Relaxed crystal structures

LiFe2VO6 (R3), relaxed in r2SCAN+U:
{"group": "R3", "cell": {"a": 5.011, "c": 13.753}, "sites": [["V", "3a", 0, 0, 0.138], ["Fe", "3a", 0, 0, 0.3398], ["Li", "3a", 0, 0, 0.62], ["Fe", "3a", 0, 0, 0.8513], ["O", "9b", 0.2984, 0.0154, 0.2426], ["O", "9b", 0.6585, -0.0213, 0.7511]]}

LiV4O5 (P-1), relaxed in r2SCAN+U:
{"group": "P-1", "cell": {"a": 2.981, "b": 5.26, "c": 6.621, "alpha": 98.26, "beta": 102.9, "gamma": 105.24}, "sites": [["Li", "1a", 0, 0, 0], ["V", "2i", 0.2147, 0.8065, 0.608], ["V", "2i", 0.4101, 0.5992, 0.1896], ["O", "1h", 0.5, 0.5, 0.5], ["O", "2i", 0.1009, 0.8908, 0.2976], ["O", "2i", 0.2808, 0.6926, 0.9006]]}

Mg2V3O5 (R3m), relaxed in r2SCAN+U:
{"group": "R3m", "cell": {"a": 3.005, "c": 75.152}, "sites": [["V", "3a", 0, 0, 0], ["V", "3a", 0, 0, 0.7008], ["V", "3a", 0, 0, 0.4015], ["V", "3a", 0, 0, 0.1023], ["Mg", "3a", 0, 0, 0.8021], ["V", "3a", 0, 0, 0.5019], ["V", "3a", 0, 0, 0.2027], ["Mg", "3a", 0, 0, 0.9025], ["Mg", "3a", 0, 0, 0.6014], ["Mg", "3a", 0, 0, 0.3003], ["O", "3a", 0, 0, 0.3504], ["O", "3a", 0, 0, 0.0512], ["O", "3a", 0, 0, 0.7519], ["O", "3a", 0, 0, 0.453], ["O", "3a", 0, 0, 0.1512], ["O", "3a", 0, 0, 0.8523], ["O", "3a", 0, 0, 0.5534], ["O", "3a", 0, 0, 0.252], ["O", "3a", 0, 0, 0.9508], ["O", "3a", 0, 0, 0.6493]]}

MgV4O5 (P3m1), relaxed in r2SCAN+U:
{"group": "P3m1", "cell": {"a": 2.99, "c": 12.797}, "sites": [["V", "1b", "1/3", "2/3", 0.1949], ["V", "1b", "1/3", "2/3", 0.399], ["V", "1b", "1/3", "2/3", 0.603], ["V", "1c", "2/3", "1/3", 0.8045], ["Mg", "1a", 0, 0, -0.0003], ["O", "1c", "2/3", "1/3", 0.0924], ["O", "1a", 0, 0, 0.2969], ["O", "1c", "2/3", "1/3", 0.5011], ["O", "1a", 0, 0, 0.7037], ["O", "1b", "1/3", "2/3", 0.9069]]}

MgV4O5 (R3m), relaxed in r2SCAN+U:
{"group": "R3m", "cell": {"a": 2.971, "c": 77.902}, "sites": [["V", "3a", 0, 0, 0], ["V", "3a", 0, 0, 0.035], ["V", "3a", 0, 0, 0.0686], ["V", "3a", 0, 0, 0.1022], ["V", "3a", 0, 0, 0.1372], ["V", "3a", 0, 0, 0.8372], ["V", "3a", 0, 0, 0.8708], ["V", "3a", 0, 0, 0.9045], ["Mg", "3a", 0, 0, 0.6033], ["Mg", "3a", 0, 0, 0.3012], ["O", "3a", 0, 0, 0.3508], ["O", "3a", 0, 0, 0.7184], ["O", "3a", 0, 0, 0.4188], ["O", "3a", 0, 0, 0.7864], ["O", "3a", 0, 0, 0.4872], ["O", "3a", 0, 0, 0.1873], ["O", "3a", 0, 0, 0.5543], ["O", "3a", 0, 0, 0.2547], ["O", "3a", 0, 0, 0.9523], ["O", "3a", 0, 0, 0.6498]]}

Mg3V2O5 (R3m), relaxed in r2SCAN+U:
{"group": "R3m", "cell": {"a": 2.971, "c": 75.442}, "sites": [["V", "3a", 0, 0, 0], ["V", "3a", 0, 0, 0.0348], ["V", "3a", 0, 0, 0.0696], ["V", "3a", 0, 0, 0.1044], ["Mg", "3a", 0, 0, 0.8043], ["Mg", "3a", 0, 0, 0.5031], ["Mg", "3a", 0, 0, 0.5369], ["Mg", "3a", 0, 0, 0.9024], ["Mg", "3a", 0, 0, 0.2679], ["Mg", "3a", 0, 0, 0.6334], ["O", "3a", 0, 0, 0.684], ["O", "3a", 0, 0, 0.3855], ["O", "3a", 0, 0, 0.7537], ["O", "3a", 0, 0, 0.4552], ["O", "3a", 0, 0, 0.1537], ["O", "3a", 0, 0, 0.8533], ["O", "3a", 0, 0, 0.2196], ["O", "3a", 0, 0, 0.5852], ["O", "3a", 0, 0, 0.9507], ["O", "3a", 0, 0, 0.3159]]}
